Relaxed structures: Pnma Ni2Si(001) on Cmc21 K2S3(010)

6 cells of Ni2Si(001) on 2 of K2S3(010), with [010] along [001]; the film is strained by −0.7% and −1.3% in the plane and +1.0% along its normal. The learned potential PET-MAD placed the film on the substrate, for up to three pairs of terminations. DFT then relaxed up to 6 Å on each side of the interface, with the rest of the substrate held and the rest of the film rigid, and the same atoms of each slab alone.

The interface (32 K, 96 Ni, 48 S and 48 Si atoms), relaxed in r2SCAN+rVV10:
224
Lattice="0 7.3464 0 -14.5444 0 0 0 0 48" pbc="T T F"
S -14.531 2.17 7.457
S -7.259 2.17 7.457
S -12.835 1.093 7.988
S -8.979 1.124 7.968
S -5.562 1.093 7.988
S -1.707 1.124 7.968
K -7.278 5.798 8.267
K -0.006 5.798 8.267
K -10.923 3.394 8.885
K -3.651 3.394 8.885
K -10.904 7.344 10.306
K -3.632 7.344 10.306
K -7.271 2.008 10.509
K 0.001 2.008 10.509
S -8.953 4.847 10.947
S -1.681 4.847 10.947
S -12.87 4.85 10.95
S -5.598 4.85 10.95
S -7.278 6.008 11.412
S -0.005 6.008 11.412
S -10.91 2.368 12.363
S -3.638 2.368 12.363
S -12.572 1.186 12.813
S -9.245 1.186 12.813
S -5.3 1.186 12.813
S -1.973 1.186 12.813
K -10.908 5.715 13.362
K -3.636 5.715 13.362
K -7.272 3.683 13.662
K 0 3.683 13.662
K -7.272 0.01 15.129
K 0 0.01 15.129
K -10.908 2.042 15.429
K -3.636 2.042 15.429
S -12.572 4.859 15.977
S -9.245 4.859 15.977
S -5.3 4.859 15.977
S -1.973 4.859 15.977
S -10.908 6.037 16.428
S -3.636 6.037 16.428
S -7.272 2.363 17.298
S 0 2.363 17.298
S -12.881 1.186 17.749
S -8.936 1.186 17.749
S -5.609 1.186 17.749
S -1.663 1.186 17.749
K -7.272 5.715 18.297
K 0 5.715 18.297
K -10.908 3.683 18.597
K -3.636 3.683 18.597
K -10.908 0.01 20.065
K -3.636 0.01 20.065
K -7.272 2.042 20.364
K 0 2.042 20.364
S -12.881 4.859 20.913
S -8.936 4.859 20.913
S -5.609 4.859 20.913
S -1.663 4.859 20.913
S -7.278 6.022 21.387
S -14.539 6.05 21.354
S -3.679 2.354 22.134
S -10.945 2.466 22.116
S -9.313 1.216 22.402
S -1.981 1.197 22.549
S -5.285 1.077 22.556
S -12.607 1.277 22.635
K -3.531 5.694 23.25
K -0.075 3.69 23.414
K -10.679 6.03 23.527
K -7.332 3.221 23.749
K -14.541 0.085 24.705
K -6.846 6.611 24.827
K -3.689 1.808 25.071
K -11.389 2.573 25.183
S -4.86 4.427 25.678
S -9.081 4.546 25.843
S -9.075 0.852 25.883
S -1.347 3.307 26.345
S -12.187 6.284 26.422
S -2.354 6.493 26.411
Ni -3.106 4.556 27.309
Ni -12.638 0.727 27.567
Ni -7.638 0.827 27.568
Ni -7.726 4.44 27.612
Ni -12.569 4.51 27.6
Ni -3.13 0.681 27.664
Si -10.001 0.849 27.807
Si -10.044 4.392 27.784
Si -5.379 4.455 27.768
Si -5.346 0.787 27.896
Si -0.201 4.376 27.856
Si -0.224 0.752 28.011
Ni -1.493 6.22 28.426
Ni -1.575 2.503 28.482
Ni -11.183 6.319 28.517
Ni -11.219 2.608 28.598
Ni -6.412 2.647 28.675
Ni -6.397 6.268 28.657
Ni -4.026 2.632 28.947
Ni -13.656 2.615 29.037
Ni -8.842 2.606 29.09
Ni -4.012 6.208 29.084
Ni -8.823 6.302 29.067
Ni -13.677 6.272 29.194
Si -2.757 4.411 29.666
Si -12.44 0.779 29.824
Si -7.581 0.772 29.805
Si -2.805 0.785 29.84
Si -12.422 4.425 29.84
Si -7.609 4.451 29.831
Ni -0.494 4.415 30.142
Ni -10.156 0.766 30.162
Ni -5.27 0.764 30.206
Ni -0.507 0.782 30.23
Ni -5.298 4.419 30.177
Ni -10.146 4.457 30.158
Ni -11.821 2.597 31.046
Ni -2.127 2.628 30.982
Ni -2.141 6.247 30.961
Ni -11.809 6.28 31.018
Ni -6.959 6.281 31.049
Ni -6.956 2.602 31.056
Si -14.396 2.616 31.405
Si -9.553 2.606 31.385
Si -4.672 2.607 31.38
Si -14.438 6.269 31.419
Si -9.543 6.284 31.387
Si -4.682 6.263 31.391
Ni -13.206 0.763 32.079
Ni -8.35 0.771 32.066
Ni -3.484 0.77 32.078
Ni -8.355 4.443 32.075
Ni -3.48 4.436 32.055
Ni -13.201 4.451 32.069
Ni -10.772 0.766 32.656
Ni -5.918 0.768 32.661
Ni -1.086 0.768 32.671
Ni -10.77 4.443 32.653
Ni -5.918 4.442 32.658
Ni -1.074 4.445 32.652
Si -11.978 2.601 33.326
Si -7.13 2.601 33.326
Si -2.281 2.601 33.326
Si -11.978 6.275 33.326
Si -7.13 6.275 33.326
Si -2.281 6.275 33.326
Ni -14.255 2.616 33.71
Ni -9.407 2.616 33.71
Ni -4.559 2.616 33.71
Ni -14.255 6.289 33.71
Ni -9.407 6.289 33.71
Ni -4.559 6.289 33.71
Ni -12.621 0.779 34.552
Ni -7.773 0.779 34.552
Ni -2.925 0.779 34.552
Ni -12.621 4.452 34.552
Ni -7.773 4.452 34.552
Ni -2.925 4.452 34.552
Si -10.05 0.794 34.936
Si -5.202 0.794 34.936
Si -0.353 0.794 34.936
Si -10.05 4.467 34.936
Si -5.202 4.467 34.936
Si -0.353 4.467 34.936
Ni -11.251 2.626 35.604
Ni -6.403 2.626 35.604
Ni -1.555 2.626 35.604
Ni -11.251 6.3 35.604
Ni -6.403 6.3 35.604
Ni -1.555 6.3 35.604
Ni -13.67 2.627 36.147
Ni -8.822 2.627 36.147
Ni -3.974 2.627 36.147
Ni -13.67 6.3 36.147
Ni -8.822 6.3 36.147
Ni -3.974 6.3 36.147
Si -12.495 0.791 36.881
Si -7.647 0.791 36.881
Si -2.799 0.791 36.881
Si -12.495 4.464 36.881
Si -7.647 4.464 36.881
Si -2.799 4.464 36.881
Ni -10.188 0.791 37.215
Ni -5.34 0.791 37.215
Ni -0.492 0.791 37.215
Ni -10.188 4.465 37.215
Ni -5.34 4.465 37.215
Ni -0.492 4.465 37.215
Ni -11.836 2.628 38.057
Ni -6.988 2.628 38.057
Ni -2.14 2.628 38.057
Ni -11.836 6.301 38.057
Ni -6.988 6.301 38.057
Ni -2.14 6.301 38.057
Si -14.342 2.628 38.4
Si -9.494 2.628 38.4
Si -4.646 2.628 38.4
Si -14.342 6.302 38.4
Si -9.494 6.302 38.4
Si -4.646 6.302 38.4
Ni -13.155 0.792 39.282
Ni -8.307 0.792 39.282
Ni -3.459 0.792 39.282
Ni -13.155 4.465 39.282
Ni -8.307 4.465 39.282
Ni -3.459 4.465 39.282
Ni -10.762 0.791 39.624
Ni -5.914 0.791 39.624
Ni -1.066 0.791 39.624
Ni -10.762 4.465 39.624
Ni -5.914 4.465 39.624
Ni -1.066 4.465 39.624
Si -11.951 2.628 40.375
Si -7.103 2.628 40.375
Si -2.254 2.628 40.375
Si -11.951 6.302 40.375
Si -7.103 6.302 40.375
Si -2.254 6.302 40.375
Ni -14.287 2.628 40.585
Ni -9.438 2.628 40.585
Ni -4.59 2.628 40.585
Ni -14.287 6.301 40.585
Ni -9.438 6.301 40.585
Ni -4.59 6.301 40.585

The strained slab of Pnma Ni2Si(001) alone (96 Ni and 48 Si atoms), relaxed in r2SCAN+rVV10:
144
Lattice="0 7.3464 0 -14.5444 0 0 0 0 25.92" pbc="T T F"
Ni -12.604 0.766 6.475
Ni -7.755 0.766 6.475
Ni -2.907 0.766 6.475
Ni -12.604 4.44 6.475
Ni -7.755 4.44 6.475
Ni -2.907 4.44 6.475
Si -10.065 0.766 6.707
Si -5.217 0.766 6.707
Si -0.369 0.766 6.707
Si -10.065 4.439 6.707
Si -5.217 4.439 6.707
Si -0.369 4.439 6.707
Ni -11.259 2.603 7.418
Ni -6.411 2.603 7.418
Ni -1.563 2.603 7.418
Ni -11.258 6.276 7.418
Ni -6.41 6.276 7.418
Ni -1.562 6.276 7.418
Ni -13.716 2.602 7.79
Ni -8.868 2.602 7.79
Ni -4.02 2.602 7.79
Ni -13.716 6.276 7.791
Ni -8.868 6.276 7.791
Ni -4.02 6.276 7.791
Si -12.475 0.766 8.66
Si -7.627 0.766 8.66
Si -2.779 0.766 8.66
Si -12.475 4.439 8.66
Si -7.627 4.439 8.66
Si -2.779 4.439 8.66
Ni -10.148 0.766 9.027
Ni -5.3 0.766 9.027
Ni -0.452 0.766 9.027
Ni -10.148 4.439 9.027
Ni -5.3 4.439 9.027
Ni -0.452 4.439 9.027
Ni -11.798 2.602 9.848
Ni -6.95 2.602 9.848
Ni -2.102 2.602 9.848
Ni -11.798 6.275 9.848
Ni -6.95 6.275 9.848
Ni -2.102 6.275 9.848
Si -14.367 2.603 10.22
Si -9.518 2.603 10.22
Si -4.67 2.603 10.22
Si -14.367 6.276 10.22
Si -9.519 6.276 10.22
Si -4.671 6.276 10.22
Ni -13.175 0.766 10.904
Ni -8.327 0.766 10.904
Ni -3.478 0.766 10.904
Ni -13.175 4.44 10.904
Ni -8.327 4.44 10.904
Ni -3.478 4.44 10.904
Ni -10.753 0.765 11.491
Ni -5.905 0.765 11.491
Ni -1.057 0.765 11.491
Ni -10.753 4.439 11.491
Ni -5.905 4.439 11.491
Ni -1.057 4.439 11.491
Si -11.951 2.597 12.159
Si -7.103 2.597 12.159
Si -2.255 2.597 12.159
Si -11.951 6.271 12.159
Si -7.103 6.271 12.159
Si -2.255 6.271 12.159
Ni -14.229 2.612 12.542
Ni -9.38 2.612 12.542
Ni -4.532 2.612 12.542
Ni -14.229 6.285 12.542
Ni -9.38 6.285 12.542
Ni -4.532 6.285 12.542
Ni -12.594 0.775 13.384
Ni -7.746 0.775 13.384
Ni -2.898 0.775 13.384
Ni -12.594 4.448 13.384
Ni -7.746 4.448 13.384
Ni -2.898 4.448 13.384
Si -10.023 0.79 13.768
Si -5.175 0.79 13.768
Si -0.327 0.79 13.768
Si -10.023 4.463 13.768
Si -5.175 4.463 13.768
Si -0.327 4.463 13.768
Ni -11.224 2.622 14.436
Ni -6.376 2.622 14.436
Ni -1.528 2.622 14.436
Ni -11.224 6.295 14.436
Ni -6.376 6.295 14.436
Ni -1.528 6.295 14.436
Ni -13.643 2.623 14.979
Ni -8.795 2.623 14.979
Ni -3.947 2.623 14.979
Ni -13.643 6.296 14.979
Ni -8.795 6.296 14.979
Ni -3.947 6.296 14.979
Si -12.469 0.787 15.713
Si -7.62 0.787 15.713
Si -2.772 0.787 15.713
Si -12.469 4.46 15.713
Si -7.62 4.46 15.713
Si -2.772 4.46 15.713
Ni -10.161 0.787 16.047
Ni -5.313 0.787 16.047
Ni -0.465 0.787 16.047
Ni -10.161 4.46 16.047
Ni -5.313 4.46 16.047
Ni -0.465 4.46 16.047
Ni -11.809 2.624 16.889
Ni -6.961 2.624 16.889
Ni -2.113 2.624 16.889
Ni -11.809 6.297 16.889
Ni -6.961 6.297 16.889
Ni -2.113 6.297 16.889
Si -14.315 2.624 17.232
Si -9.467 2.624 17.232
Si -4.619 2.624 17.232
Si -14.315 6.298 17.232
Si -9.467 6.298 17.232
Si -4.619 6.298 17.232
Ni -13.128 0.788 18.114
Ni -8.28 0.788 18.114
Ni -3.432 0.788 18.114
Ni -13.128 4.461 18.114
Ni -8.28 4.461 18.114
Ni -3.432 4.461 18.114
Ni -10.735 0.787 18.456
Ni -5.887 0.787 18.456
Ni -1.039 0.787 18.456
Ni -10.735 4.461 18.456
Ni -5.887 4.461 18.456
Ni -1.039 4.461 18.456
Si -11.924 2.624 19.207
Si -7.076 2.624 19.207
Si -2.227 2.624 19.207
Si -11.924 6.298 19.207
Si -7.076 6.298 19.207
Si -2.227 6.298 19.207
Ni -14.26 2.624 19.417
Ni -9.412 2.624 19.417
Ni -4.563 2.624 19.417
Ni -14.26 6.297 19.417
Ni -9.412 6.297 19.417
Ni -4.563 6.297 19.417

The interface (32 K, 96 Ni, 48 S and 48 Si atoms), relaxed in r2SCAN+rVV10:
224
Lattice="0 7.3464 0 -14.5444 0 0 0 0 48" pbc="T T F"
S -14.531 2.17 7.357
S -7.259 2.17 7.357
S -12.835 1.093 7.888
S -8.979 1.124 7.869
S -5.562 1.093 7.888
S -1.707 1.124 7.869
K -7.278 5.798 8.168
K -0.006 5.798 8.168
K -10.923 3.394 8.786
K -3.651 3.394 8.786
K -10.904 7.344 10.207
K -3.632 7.344 10.207
K -7.271 2.008 10.41
K 0.001 2.008 10.41
S -8.953 4.847 10.848
S -1.681 4.847 10.848
S -12.87 4.85 10.85
S -5.598 4.85 10.85
S -7.278 6.008 11.313
S -0.005 6.008 11.313
S -10.91 2.368 12.263
S -3.638 2.368 12.263
S -12.572 1.186 12.714
S -9.245 1.186 12.714
S -5.3 1.186 12.714
S -1.973 1.186 12.714
K -10.908 5.715 13.262
K -3.636 5.715 13.262
K -7.272 3.683 13.562
K 0 3.683 13.562
K -7.272 0.01 15.029
K 0 0.01 15.029
K -10.908 2.042 15.329
K -3.636 2.042 15.329
S -12.572 4.859 15.878
S -9.245 4.859 15.878
S -5.3 4.859 15.878
S -1.973 4.859 15.878
S -10.908 6.037 16.328
S -3.636 6.037 16.328
S -7.272 2.363 17.199
S 0 2.363 17.199
S -12.881 1.186 17.649
S -8.936 1.186 17.649
S -5.609 1.186 17.649
S -1.663 1.186 17.649
K -7.272 5.715 18.198
K 0 5.715 18.198
K -10.908 3.683 18.498
K -3.636 3.683 18.498
K -10.908 0.01 19.965
K -3.636 0.01 19.965
K -7.272 2.042 20.265
K 0 2.042 20.265
S -12.881 4.859 20.813
S -8.936 4.859 20.813
S -5.609 4.859 20.813
S -1.663 4.859 20.813
S -7.274 6.056 21.245
S -14.539 6.036 21.277
S -3.597 2.335 22.047
S -10.897 2.343 22.154
S -12.571 1.141 22.428
S -5.275 1.15 22.475
S -1.975 1.137 22.586
S -9.202 1.159 22.584
K -7.243 3.567 23.094
K -3.551 5.769 23.336
K -10.961 5.965 23.325
K -0.004 3.497 23.352
K -7.025 7.106 24.721
K -3.879 2.42 25.019
K -14.489 7.068 24.974
K -9.981 2.843 25.15
S -12.593 4.439 25.406
S -6.234 4.175 25.822
S -1.778 4.513 25.905
S -11.545 0.576 26.011
S -9.173 5.545 26.449
S -4.158 7.163 26.475
Si -7.718 4.288 27.423
Si -12.843 4.539 27.472
Si -12.831 0.847 27.623
Si -7.898 1.043 27.596
Si -2.692 0.993 27.584
Si -3.062 4.409 27.601
Ni -5.617 0.773 27.872
Ni -10.239 0.887 27.865
Ni -5.356 4.447 27.894
Ni -0.591 4.527 27.926
Ni -10.468 4.576 27.977
Ni -0.516 0.871 28.051
Ni -8.595 6.376 28.555
Ni -3.766 6.366 28.586
Ni -3.768 2.607 28.707
Ni -13.474 2.72 28.711
Ni -8.731 2.758 28.701
Ni -13.522 6.334 28.726
Si -6.025 2.643 29.129
Si -10.986 2.674 29.076
Si -1.191 2.713 29.142
Si -6.045 6.302 29.136
Si -10.889 6.417 29.134
Si -1.238 6.357 29.09
Ni -7.281 4.494 29.693
Ni -12.14 0.842 29.809
Ni -7.262 0.824 29.791
Ni -2.429 4.538 29.787
Ni -12.126 4.553 29.786
Ni -2.404 0.835 29.853
Ni -9.682 0.858 30.319
Ni -4.854 4.503 30.349
Ni -4.844 0.822 30.368
Ni -9.69 4.53 30.398
Ni -0.001 4.514 30.383
Ni -14.529 0.854 30.474
Si -8.452 6.346 30.927
Si -13.304 2.693 31.044
Si -8.462 2.688 31.014
Si -3.643 2.666 31.036
Si -3.627 6.344 30.974
Si -13.316 6.351 31.049
Ni -11.048 2.676 31.406
Ni -6.214 2.674 31.424
Ni -1.384 2.687 31.426
Ni -6.204 6.339 31.429
Ni -1.364 6.349 31.418
Ni -11.045 6.361 31.421
Ni -7.896 0.822 32.244
Ni -7.873 4.527 32.249
Ni -12.7 0.843 32.286
Ni -3.046 0.828 32.276
Ni -12.714 4.516 32.269
Ni -3.045 4.52 32.25
Si -10.436 0.844 32.636
Si -5.625 0.839 32.646
Si -5.609 4.511 32.648
Si -0.794 0.84 32.671
Si -10.456 4.515 32.651
Si -0.777 4.519 32.653
Ni -14.093 2.679 33.312
Ni -9.245 2.679 33.312
Ni -4.396 2.679 33.312
Ni -14.093 6.352 33.312
Ni -9.245 6.352 33.312
Ni -4.396 6.352 33.312
Ni -11.668 2.677 33.897
Ni -6.82 2.677 33.897
Ni -1.972 2.677 33.897
Ni -11.668 6.35 33.897
Ni -6.82 6.35 33.897
Ni -1.972 6.35 33.897
Si -12.871 0.836 34.567
Si -8.023 0.836 34.567
Si -3.175 0.836 34.567
Si -12.871 4.509 34.567
Si -8.023 4.509 34.567
Si -3.175 4.509 34.567
Ni -10.3 0.851 34.951
Ni -5.452 0.851 34.951
Ni -0.604 0.851 34.951
Ni -10.3 4.524 34.951
Ni -5.452 4.524 34.951
Ni -0.604 4.524 34.951
Ni -13.528 2.678 35.782
Ni -8.68 2.678 35.782
Ni -3.831 2.678 35.782
Ni -13.528 6.351 35.782
Ni -8.68 6.351 35.782
Ni -3.831 6.351 35.782
Si -10.964 2.685 36.152
Si -6.116 2.685 36.152
Si -1.268 2.685 36.152
Si -10.964 6.358 36.152
Si -6.116 6.358 36.152
Si -1.268 6.358 36.152
Ni -12.181 0.846 36.848
Ni -7.333 0.846 36.848
Ni -2.484 0.846 36.848
Ni -12.181 4.519 36.848
Ni -7.333 4.519 36.848
Ni -2.484 4.519 36.848
Ni -9.754 0.846 37.412
Ni -4.905 0.846 37.412
Ni -0.057 0.846 37.412
Ni -9.754 4.519 37.412
Ni -4.905 4.519 37.412
Ni -0.057 4.519 37.412
Si -13.39 2.683 38.083
Si -8.541 2.683 38.083
Si -3.693 2.683 38.083
Si -13.39 6.357 38.083
Si -8.541 6.357 38.083
Si -3.693 6.357 38.083
Ni -11.127 2.683 38.401
Ni -6.279 2.683 38.401
Ni -1.431 2.683 38.401
Ni -11.127 6.356 38.401
Ni -6.279 6.356 38.401
Ni -1.431 6.356 38.401
Ni -12.789 0.847 39.328
Ni -7.941 0.847 39.328
Ni -3.093 0.847 39.328
Ni -12.789 4.521 39.328
Ni -7.941 4.521 39.328
Ni -3.093 4.521 39.328
Si -10.557 0.848 39.884
Si -5.709 0.848 39.884
Si -0.861 0.848 39.884
Si -10.557 4.521 39.884
Si -5.709 4.521 39.884
Si -0.861 4.521 39.884
Ni -14.149 2.684 40.225
Ni -9.301 2.684 40.225
Ni -4.453 2.684 40.225
Ni -14.149 6.357 40.225
Ni -9.301 6.357 40.225
Ni -4.453 6.357 40.225
Ni -11.768 2.685 40.673
Ni -6.92 2.685 40.673
Ni -2.071 2.685 40.673
Ni -11.768 6.358 40.673
Ni -6.92 6.358 40.673
Ni -2.071 6.358 40.673

The strained slab of Pnma Ni2Si(001) alone (96 Ni and 48 Si atoms), relaxed in r2SCAN+rVV10:
144
Lattice="0 7.3464 0 -14.5444 0 0 0 0 26.88" pbc="T T F"
Si -12.711 0.838 6.869
Si -7.863 0.838 6.869
Si -3.015 0.838 6.869
Si -12.711 4.511 6.869
Si -7.863 4.511 6.869
Si -3.015 4.511 6.869
Ni -10.275 0.838 7.212
Ni -5.427 0.838 7.212
Ni -0.578 0.838 7.211
Ni -10.275 4.511 7.212
Ni -5.427 4.511 7.212
Ni -0.579 4.511 7.211
Ni -13.512 2.675 7.988
Ni -8.664 2.675 7.988
Ni -3.816 2.675 7.988
Ni -13.512 6.348 7.988
Ni -8.664 6.348 7.988
Ni -3.816 6.348 7.988
Si -10.948 2.675 8.315
Si -6.1 2.675 8.315
Si -1.252 2.675 8.315
Si -10.948 6.348 8.315
Si -6.1 6.348 8.315
Si -1.252 6.348 8.315
Ni -12.089 0.838 9.093
Ni -7.241 0.838 9.093
Ni -2.393 0.838 9.093
Ni -12.089 4.511 9.093
Ni -7.241 4.511 9.093
Ni -2.393 4.511 9.093
Ni -14.501 0.838 9.649
Ni -9.653 0.838 9.649
Ni -4.805 0.838 9.649
Ni -14.501 4.511 9.649
Ni -9.653 4.511 9.649
Ni -4.805 4.511 9.649
Si -13.286 2.674 10.296
Si -8.437 2.674 10.296
Si -3.589 2.674 10.296
Si -13.285 6.347 10.296
Si -8.437 6.347 10.296
Si -3.589 6.347 10.296
Ni -11.014 2.674 10.662
Ni -6.166 2.674 10.662
Ni -1.318 2.674 10.662
Ni -11.014 6.348 10.662
Ni -6.166 6.348 10.662
Ni -1.318 6.348 10.662
Ni -12.685 0.838 11.545
Ni -7.837 0.838 11.545
Ni -2.989 0.838 11.545
Ni -12.685 4.511 11.545
Ni -7.837 4.511 11.545
Ni -2.989 4.511 11.545
Si -10.426 0.838 11.909
Si -5.578 0.838 11.909
Si -0.73 0.838 11.909
Si -10.426 4.511 11.909
Si -5.578 4.511 11.909
Si -0.73 4.511 11.909
Ni -14.056 2.675 12.581
Ni -9.208 2.675 12.581
Ni -4.36 2.675 12.581
Ni -14.056 6.348 12.581
Ni -9.208 6.348 12.581
Ni -4.36 6.348 12.581
Ni -11.631 2.674 13.166
Ni -6.783 2.674 13.166
Ni -1.935 2.674 13.166
Ni -11.631 6.347 13.166
Ni -6.783 6.347 13.166
Ni -1.935 6.347 13.166
Si -12.834 0.833 13.836
Si -7.986 0.833 13.836
Si -3.138 0.833 13.836
Si -12.834 4.506 13.836
Si -7.986 4.506 13.836
Si -3.138 4.506 13.836
Ni -10.264 0.848 14.219
Ni -5.416 0.848 14.219
Ni -0.567 0.848 14.219
Ni -10.264 4.521 14.219
Ni -5.416 4.521 14.219
Ni -0.567 4.521 14.219
Ni -13.491 2.675 15.05
Ni -8.643 2.675 15.05
Ni -3.795 2.675 15.05
Ni -13.491 6.348 15.05
Ni -8.643 6.348 15.05
Ni -3.795 6.348 15.05
Si -10.927 2.682 15.42
Si -6.079 2.682 15.42
Si -1.231 2.682 15.42
Si -10.927 6.355 15.42
Si -6.079 6.355 15.42
Si -1.231 6.355 15.42
Ni -12.144 0.842 16.116
Ni -7.296 0.842 16.116
Ni -2.448 0.842 16.116
Ni -12.144 4.516 16.116
Ni -7.296 4.516 16.116
Ni -2.448 4.516 16.116
Ni -9.717 0.843 16.68
Ni -4.869 0.843 16.68
Ni -0.021 0.843 16.68
Ni -9.717 4.516 16.68
Ni -4.869 4.516 16.68
Ni -0.021 4.516 16.68
Si -13.353 2.68 17.351
Si -8.505 2.68 17.351
Si -3.657 2.68 17.351
Si -13.353 6.353 17.351
Si -8.505 6.353 17.351
Si -3.657 6.353 17.351
Ni -11.091 2.679 17.67
Ni -6.242 2.679 17.67
Ni -1.394 2.679 17.67
Ni -11.091 6.353 17.67
Ni -6.242 6.353 17.67
Ni -1.394 6.353 17.67
Ni -12.752 0.844 18.596
Ni -7.904 0.844 18.596
Ni -3.056 0.844 18.596
Ni -12.752 4.517 18.596
Ni -7.904 4.517 18.596
Ni -3.056 4.517 18.596
Si -10.521 0.845 19.153
Si -5.672 0.845 19.153
Si -0.824 0.845 19.153
Si -10.521 4.518 19.153
Si -5.672 4.518 19.153
Si -0.824 4.518 19.153
Ni -14.112 2.681 19.494
Ni -9.264 2.681 19.494
Ni -4.416 2.681 19.494
Ni -14.112 6.354 19.494
Ni -9.264 6.354 19.494
Ni -4.416 6.354 19.494
Ni -11.731 2.682 19.941
Ni -6.883 2.682 19.941
Ni -2.035 2.682 19.941
Ni -11.731 6.355 19.941
Ni -6.883 6.355 19.941
Ni -2.035 6.355 19.941
